Computed properties of Ga2ScAsS3 (Cm)

This crystal was modelled from Ga2AlAsSe3 (Cm; itself a constructed crystal) by replacing Se by S, then replacing Al by Sc.

How was it computed?
The geometry is from r2SCAN (our DFT code, 500 eV cutoff) under symmetry constraints. Single-point runs followed with the hybrid HSE06 (our DFT code). Values from PBEsol (our DFT code) and the machine-learned potential SevenNet-0 follow a separate relaxation.

Computing times, on virtual CPUs of a shared AMD EPYC server
Method | k-points | One run
r2SCAN (our DFT code) | 10×10×6 | 4.4 min on 1 CPU
r2SCAN (GPAW) | 10×10×6 | not given
PBEsol (our DFT code) | 10×10×6 | 2.1 min on 1 CPU
MGGAC (VASP) | 10×10×6 | not given
HSE06 (our DFT code) | 6×6×3 | 80 s on 2 CPUs
SevenNet-0 | n/a | under 1 s on 1 CPU
One run is the wall time to compute the 7-atom cell from scratch, at fixed geometry with those k-points, plus any analysis of its bands, orbitals and charges, which differs between methods.

The formation energy's elemental references include the S8 molecule.

Where are the atoms?
The crystal is monoclinic (Cm). Its primitive cell in fractional coordinates:
a, b, c = 7.111, 7.111, 6.573 Å; α, β, γ = 98.34°, 98.34°, 31.66°
Sc 0.7731 0.7731 0.2442
Ga 0.9937 0.9937 0.9891
Ga 0.5036 0.5036 0.4895
As 0.5726 0.5726 0.1715
S 0.8296 0.8296 0.9266
S 0.334 0.334 0.4604
S 0.0606 0.0606 0.6775

Sc has 1 As at 2.71 and 3 S at 2.33 to 2.47 Å.

What does the calculation predict?
Band gap (eV): r2SCAN gives 1.26, HSE06 gives 1.80, PBEsol gives 0.89
Formation energy (eV/atom): r2SCAN gives −1.010, PBEsol gives −0.823, SevenNet-0 gives −0.837
Volume per atom (Å³): r2SCAN gives 24.64, PBEsol gives 24.12, SevenNet-0 gives 25.01
Bulk modulus (GPa): SevenNet-0 gives 28
Harmonic-mean electron mass (m_e): r2SCAN gives 0.409, PBEsol gives 0.392

In r2SCAN the gap is nearly direct; the valence edge is mainly S p and As p; the conduction edge is mainly Ga s and Sc d.

What is known of its stability?
At 0 K, SevenNet-0 finds no imaginary vibration in a supercell of 56 atoms.